Relaxed surfaces of LaCuSi (P63/mmc)

Miller indices refer to the conventional cell with roughly a = 4.2 Å, c = 8.2 Å. A slab's termination, or an adsorbate's site, needn't be the most stable one. Unless it was free, the lattice is the bulk crystal's, which may come from another functional.

A (10-12) slab (10 Cu, 10 La and 10 Si atoms), relaxed in r2SCAN:
30
Lattice="4.2148 0 0 0 11.122 0 0 0 27.573" pbc="T T F"
Cu 2.107 0.615 8.064
Si 0 6.433 8.081
La 2.107 8.611 8.183
La 0 3.242 8.398
Si 0 0.057 8.729
Cu 2.107 5.527 8.741
Si 2.107 3.867 10.545
Cu 0 9.425 10.45
La 2.107 0.709 11.068
La 0 6.314 11.083
Cu 0 3.08 11.463
Si 2.107 8.716 11.459
Si 0 1.558 13.335
Cu 2.107 7.12 13.304
La 2.107 3.934 13.787
La 0 9.495 13.787
Si 0 6.31 14.238
Cu 2.107 0.749 14.269
Cu 0 4.789 16.11
Si 2.107 10.275 16.114
La 0 1.554 16.491
La 2.107 7.16 16.505
Si 2.107 4.002 17.028
Cu 0 9.566 17.123
Cu 2.107 2.341 18.832
Si 0 7.812 18.844
La 0 4.627 19.175
La 2.107 10.38 19.39
Si 0 1.436 19.492
Cu 2.107 7.253 19.509

A (11-24) slab (14 Cu, 14 La and 14 Si atoms), relaxed in r2SCAN:
42
Lattice="7.3003 0 0 0 11.8939 0 0 0 24.5603" pbc="T T F"
La 0.134 3.046 7.93
La 7.166 8.992 7.93
Si 1.202 0.22 8.066
Si 6.099 6.167 8.066
Cu 1.067 5.837 8.187
Cu 6.233 11.784 8.187
La 3.676 1.409 9.258
Si 2.54 4.424 9.332
Cu 4.926 4.428 9.254
La 3.625 7.356 9.258
Cu 2.374 10.375 9.254
Si 4.76 10.371 9.332
Cu 1.265 2.852 10.705
Si 6.092 2.878 10.699
Si 1.208 8.825 10.699
Cu 6.035 8.799 10.705
La 7.275 5.889 10.953
La 0.025 11.836 10.953
Si 2.503 1.452 12.28
Cu 4.897 1.452 12.28
La 3.65 4.426 12.28
Cu 2.403 7.399 12.28
Si 4.797 7.399 12.28
La 3.65 10.373 12.28
La 0.025 2.963 13.608
La 7.275 8.91 13.608
Si 6.092 0.027 13.861
Cu 1.265 0.053 13.855
Si 1.208 5.973 13.861
Cu 6.035 5.999 13.855
Si 4.76 4.428 15.229
Si 2.54 10.375 15.229
La 3.676 1.496 15.302
Cu 2.374 4.424 15.306
La 3.625 7.443 15.302
Cu 4.926 10.371 15.306
Cu 6.233 3.015 16.373
Cu 1.067 8.962 16.373
Si 1.202 2.685 16.494
Si 6.099 8.632 16.494
La 7.166 5.806 16.63
La 0.134 11.753 16.63

A (10-13) slab (20 Cu, 20 La and 20 Si atoms), relaxed in r2SCAN:
60
Lattice="8.4296 0 0 2.1074 13.7955 0 0 0 26.7405" pbc="T T F"
La 8.429 3.041 8.058
Si 8.43 5.927 8.296
Si 4.215 6.071 8.494
La 2.085 8.028 8.811
La 6.346 8.024 8.81
Cu 2.142 4.914 8.877
Cu 6.288 4.914 8.879
Cu 2.11 11.042 9.405
Cu 6.319 11.031 9.4
Si 4.211 10.306 9.919
Si 8.433 10.331 9.936
Si 2.101 2.796 10.186
Si 6.328 2.798 10.187
La 4.23 13.397 10.177
La 8.416 13.404 10.182
Cu 4.214 1.846 10.894
Cu 8.43 1.831 10.87
Cu 4.215 8.123 11.047
La 4.215 4.973 11.182
La 8.428 5.101 11.237
Cu 8.431 8.235 11.173
Si 2.114 7.344 12.02
Si 6.316 7.344 12.029
La 6.303 10.457 12.347
La 2.125 10.47 12.381
Si 2.108 13.729 12.379
Si 6.322 13.718 12.393
Cu 4.209 12.758 13.189
Cu 8.436 12.753 13.187
La 2.107 2.206 13.37
La 6.322 2.206 13.37
Cu 2.114 5.45 13.552
Cu 6.315 5.455 13.553
Si 8.429 4.489 14.347
Si 4.214 4.479 14.362
La 4.197 7.738 14.36
La 8.449 7.751 14.393
Si 4.209 10.864 14.721
Si 8.436 10.864 14.712
La 6.323 13.107 15.504
Cu 6.321 9.973 15.567
La 2.107 13.235 15.559
Cu 2.108 10.085 15.694
Cu 8.43 2.567 15.847
Cu 4.214 2.582 15.87
Si 2.114 1.616 16.554
Si 6.316 1.615 16.554
La 2.092 4.811 16.563
La 6.335 4.804 16.558
Si 2.111 7.902 16.822
Si 6.318 7.877 16.804
Cu 4.212 7.166 17.335
Cu 8.433 7.177 17.34
La 4.238 10.18 17.929
La 8.406 10.184 17.93
Cu 4.18 13.294 17.863
Cu 8.464 13.294 17.862
Si 2.107 12.137 18.247
Si 6.322 12.281 18.444
La 4.216 1.371 18.682

A (20-23) slab (14 Cu, 14 La and 14 Si atoms), relaxed in r2SCAN with the first 15 atoms held:
42
Lattice="4.2148 0 0 2.1074 20.0383 0 0 0 26.5939" pbc="T T F"
Si 4.215 13.627 11.641
La 2.107 16.049 11.768
Si 4.215 18.471 11.896
Cu 2.107 8.119 12.405
La 4.215 10.541 12.533
Cu 2.107 12.962 12.66
Si 4.215 2.611 13.17
La 2.107 5.032 13.297
Si 4.215 7.454 13.424
Cu 4.215 17.141 13.934
La 2.107 19.562 14.061
Cu 2.107 1.946 14.189
Si 2.107 11.633 14.698
La 4.215 14.054 14.825
Si 2.107 16.476 14.953
Cu 2.107 0.968 8.131
La 4.215 3.345 8.204
La 4.215 17.902 8.616
Si 4.215 0.412 8.844
Si 2.107 15.737 8.775
Cu 4.215 10.027 9.606
La 2.107 12.653 9.589
Cu 4.215 14.944 9.569
Si 2.107 4.558 10.02
La 4.215 7.022 10.331
Si 2.107 9.473 10.302
Cu 2.107 19.015 10.791
La 2.107 1.455 11.102
Cu 4.215 3.909 11.132
Cu 4.215 6.053 15.431
La 2.107 8.448 15.683
Cu 4.215 11.05 15.742
Si 2.107 0.553 16.221
Si 2.107 5.247 16.25
La 4.215 3.122 16.444
Cu 4.215 0.058 16.963
Cu 2.107 15.211 17.018
La 4.215 17.5 17.014
Si 4.215 9.81 17.723
Si 4.215 14.466 17.813
La 2.107 12.236 17.975
Cu 2.107 9.297 18.539
